Relaxed structures from a DFT study of the reaction SiH4(g) → SiH3* + H* (dissociative adsorption; SiH3 goes to the N atom and H to the Al atom) at two bonded surface atoms (bare Al and bare N) on clean AlN(11-20)

They can include metastable forms and reference structures, such as a clean host or a free molecule. Learned potentials proposed many of the starting structures, and made any amorphous part.

A slab (Al40H20N40Si), relaxed in r2SCAN+rVV10 with the first 32 atoms held:
101
Lattice="10.7519 0 0 0 9.9456 0 0 0 25" pbc="T T F"
H 3.729 1.994 6
H 9.105 1.994 6
H 1.647 4.48 6
H 7.022 4.48 6
H 3.729 6.966 6
H 9.105 6.966 6
H 1.647 9.453 6
H 7.022 9.453 6
H 1.376 2.213 6.469
H 6.752 2.213 6.469
H 4 4.699 6.469
H 9.376 4.699 6.469
H 1.376 7.186 6.469
H 6.752 7.186 6.469
H 4 9.672 6.469
H 9.376 9.672 6.469
Al 0.896 0 7.3
Al 6.272 0 7.3
N 0.896 1.898 7.3
N 6.272 1.898 7.3
Al 4.48 2.486 7.3
Al 9.856 2.486 7.3
N 4.48 4.385 7.3
N 9.856 4.385 7.3
Al 0.896 4.973 7.3
Al 6.272 4.973 7.3
N 0.896 6.871 7.3
N 6.272 6.871 7.3
Al 4.48 7.459 7.3
Al 9.856 7.459 7.3
N 4.48 9.357 7.3
N 9.856 9.357 7.3
Al 3.559 0.02 8.845
Al 8.94 0.024 8.845
Al 1.816 2.509 8.847
Al 7.193 2.511 8.845
Al 3.56 4.996 8.846
Al 8.936 4.993 8.847
Al 1.815 7.48 8.847
Al 7.193 7.48 8.846
N 3.6 1.909 8.865
N 8.976 1.912 8.865
N 1.779 4.397 8.862
N 7.148 4.397 8.87
N 3.599 6.884 8.864
N 8.974 6.882 8.861
N 1.779 9.369 8.864
N 7.155 9.372 8.864
Al 0.89 0.014 10.4
Al 6.257 0.005 10.391
N 0.923 1.913 10.398
N 6.273 1.909 10.407
Al 4.48 2.513 10.394
Al 9.88 2.505 10.402
N 4.463 4.407 10.394
N 9.847 4.403 10.387
Al 0.89 4.986 10.399
Al 6.258 4.999 10.412
N 0.914 6.888 10.396
N 6.285 6.897 10.396
Al 4.489 7.474 10.398
Al 9.869 7.47 10.395
N 4.463 9.374 10.396
N 9.847 9.37 10.386
N 8.964 1.898 11.937
Al 7.218 2.522 11.924
Al 8.96 0.006 11.98
N 3.603 1.892 11.977
Al 1.788 2.492 12.018
N 1.799 4.387 11.963
N 7.161 4.393 11.963
Al 3.579 4.989 12.002
Al 8.952 4.971 11.992
N 3.589 6.889 11.972
N 8.96 6.872 11.955
Al 1.801 7.46 12.005
Al 7.18 7.451 12.003
N 1.792 9.361 11.973
N 7.169 9.37 11.963
Al 3.571 9.942 11.997
Al 0.729 0.109 13.33
Al 6.149 0.083 13.33
Al 4.619 2.617 13.318
Al 0.727 5.061 13.322
Al 4.653 7.57 13.327
Al 10.009 7.551 13.324
Al 9.93 2.553 13.424
N 0.864 1.876 13.491
N 4.489 4.367 13.474
N 9.848 4.351 13.471
Al 6.18 5.044 13.45
N 0.892 6.834 13.486
N 6.277 6.848 13.494
N 9.85 9.321 13.472
N 4.508 9.358 13.489
N 6.351 1.919 13.569
H 8.627 1.88 14.572
H 6.837 4.05 14.765
Si 7.313 2.563 15.121
H 6.515 1.696 16.044
H 8.151 3.262 16.162

A slab (Al40H20N40Si), relaxed in r2SCAN+rVV10 with the first 32 atoms held:
101
Lattice="10.7519 0 0 0 9.9456 0 0 0 25" pbc="T T F"
H 3.729 1.994 6
H 9.105 1.994 6
H 1.647 4.48 6
H 7.022 4.48 6
H 3.729 6.966 6
H 9.105 6.966 6
H 1.647 9.453 6
H 7.022 9.453 6
H 1.376 2.213 6.469
H 6.752 2.213 6.469
H 4 4.699 6.469
H 9.376 4.699 6.469
H 1.376 7.186 6.469
H 6.752 7.186 6.469
H 4 9.672 6.469
H 9.376 9.672 6.469
Al 0.896 0 7.3
Al 6.272 0 7.3
N 0.896 1.898 7.3
N 6.272 1.898 7.3
Al 4.48 2.486 7.3
Al 9.856 2.486 7.3
N 4.48 4.385 7.3
N 9.856 4.385 7.3
Al 0.896 4.973 7.3
Al 6.272 4.973 7.3
N 0.896 6.871 7.3
N 6.272 6.871 7.3
Al 4.48 7.459 7.3
Al 9.856 7.459 7.3
N 4.48 9.357 7.3
N 9.856 9.357 7.3
Al 3.559 0.021 8.846
Al 8.937 0.021 8.847
Al 1.812 2.511 8.845
Al 7.193 2.507 8.845
Al 3.559 4.997 8.845
Al 8.936 4.995 8.847
Al 1.816 7.479 8.847
Al 7.192 7.483 8.845
N 3.597 1.913 8.864
N 8.973 1.91 8.864
N 1.776 4.399 8.865
N 7.152 4.396 8.865
N 3.604 6.884 8.87
N 8.973 6.883 8.862
N 1.778 9.369 8.861
N 7.153 9.371 8.864
Al 0.883 0.011 10.395
Al 6.263 0.015 10.398
N 0.905 1.911 10.387
N 6.289 1.915 10.396
Al 4.495 2.491 10.391
Al 9.862 2.5 10.4
N 4.479 4.395 10.407
N 9.829 4.399 10.398
Al 0.872 4.991 10.402
Al 6.272 4.999 10.394
N 0.905 6.889 10.387
N 6.289 6.893 10.394
Al 4.494 7.485 10.412
Al 9.862 7.473 10.399
N 4.467 9.384 10.396
N 9.838 9.374 10.396
N 1.788 4.385 11.937
Al 3.534 5.009 11.924
Al 8.951 0.001 12.005
N 3.583 1.911 11.963
N 8.96 1.901 11.973
Al 1.792 2.492 11.981
Al 7.182 2.483 11.997
N 7.149 4.378 11.977
Al 8.964 4.979 12.018
N 3.59 6.88 11.963
N 8.953 6.873 11.963
Al 1.8 7.458 11.992
Al 7.173 7.475 12.002
N 1.792 9.358 11.955
N 7.163 9.375 11.972
Al 3.572 9.937 12.003
Al 0.743 0.092 13.324
Al 6.099 0.11 13.327
Al 4.604 2.568 13.33
Al 10.023 2.595 13.331
Al 6.133 5.103 13.318
Al 10.024 7.548 13.322
Al 0.822 5.04 13.424
N 0.902 1.862 13.473
N 6.245 1.898 13.489
N 9.887 4.362 13.491
N 0.903 6.838 13.471
N 6.262 6.853 13.474
Al 4.571 7.53 13.451
N 4.475 9.334 13.494
N 9.859 9.321 13.486
N 4.402 4.404 13.569
H 2.125 4.368 14.574
H 3.912 6.533 14.764
Si 3.442 5.043 15.121
H 4.234 4.163 16.038
H 2.612 5.741 16.17

A slab (Al40H20N40Si), relaxed in r2SCAN+rVV10 with the first 32 atoms held:
101
Lattice="10.7519 0 0 0 9.9456 0 0 0 25" pbc="T T F"
H 3.729 1.994 6
H 9.105 1.994 6
H 1.647 4.48 6
H 7.022 4.48 6
H 3.729 6.966 6
H 9.105 6.966 6
H 1.647 9.453 6
H 7.022 9.453 6
H 1.376 2.213 6.469
H 6.752 2.213 6.469
H 4 4.699 6.469
H 9.376 4.699 6.469
H 1.376 7.186 6.469
H 6.752 7.186 6.469
H 4 9.672 6.469
H 9.376 9.672 6.469
Al 0.896 0 7.3
Al 6.272 0 7.3
N 0.896 1.898 7.3
N 6.272 1.898 7.3
Al 4.48 2.486 7.3
Al 9.856 2.486 7.3
N 4.48 4.385 7.3
N 9.856 4.385 7.3
Al 0.896 4.973 7.3
Al 6.272 4.973 7.3
N 0.896 6.871 7.3
N 6.272 6.871 7.3
Al 4.48 7.459 7.3
Al 9.856 7.459 7.3
N 4.48 9.357 7.3
N 9.856 9.357 7.3
Al 3.559 0.021 8.846
Al 8.937 0.023 8.846
Al 1.815 2.509 8.848
Al 7.192 2.509 8.846
Al 3.561 4.994 8.848
Al 8.937 4.994 8.847
Al 1.816 7.481 8.847
Al 7.192 7.48 8.846
N 3.598 1.91 8.863
N 8.975 1.912 8.866
N 1.779 4.397 8.864
N 7.152 4.398 8.866
N 3.599 6.883 8.864
N 8.975 6.883 8.863
N 1.777 9.37 8.864
N 7.154 9.369 8.863
Al 0.885 0.017 10.397
Al 6.259 0.012 10.392
N 0.913 1.916 10.398
N 6.281 1.913 10.395
Al 4.486 2.504 10.395
Al 9.869 2.503 10.402
N 4.465 4.402 10.397
N 9.845 4.403 10.393
Al 0.889 4.989 10.397
Al 6.261 4.99 10.403
N 0.913 6.889 10.397
N 6.287 6.89 10.395
Al 4.491 7.474 10.397
Al 9.868 7.476 10.395
N 4.463 9.374 10.396
N 9.842 9.376 10.395
Al 3.567 0.004 11.998
Al 8.946 0.009 11.994
N 3.586 1.901 11.966
N 8.962 1.905 11.963
Al 1.798 2.494 12.005
Al 7.184 2.494 11.979
N 1.795 4.391 11.966
N 7.167 4.388 11.962
Al 3.58 4.979 12.004
Al 8.95 4.978 11.991
N 3.588 6.876 11.966
N 8.963 6.876 11.96
Al 1.807 7.465 11.999
Al 7.182 7.461 11.998
N 1.787 9.363 11.967
N 7.165 9.362 11.959
Al 0.733 0.113 13.324
Al 6.115 0.104 13.314
Al 4.636 2.596 13.318
Al 0.738 5.083 13.319
Al 4.645 7.564 13.322
Al 10.013 7.568 13.32
Al 9.983 2.586 13.368
Al 6.15 5.065 13.37
N 0.884 1.881 13.493
N 6.284 1.879 13.501
N 4.494 4.361 13.491
N 9.856 4.372 13.484
N 6.278 6.848 13.49
N 0.897 6.852 13.49
N 4.482 9.336 13.488
N 9.85 9.336 13.489
H 8.698 2.118 14.803
H 7.219 4.214 14.827
Si 7.848 3.085 15.582
H 6.829 2.324 16.33
H 8.778 3.754 16.523
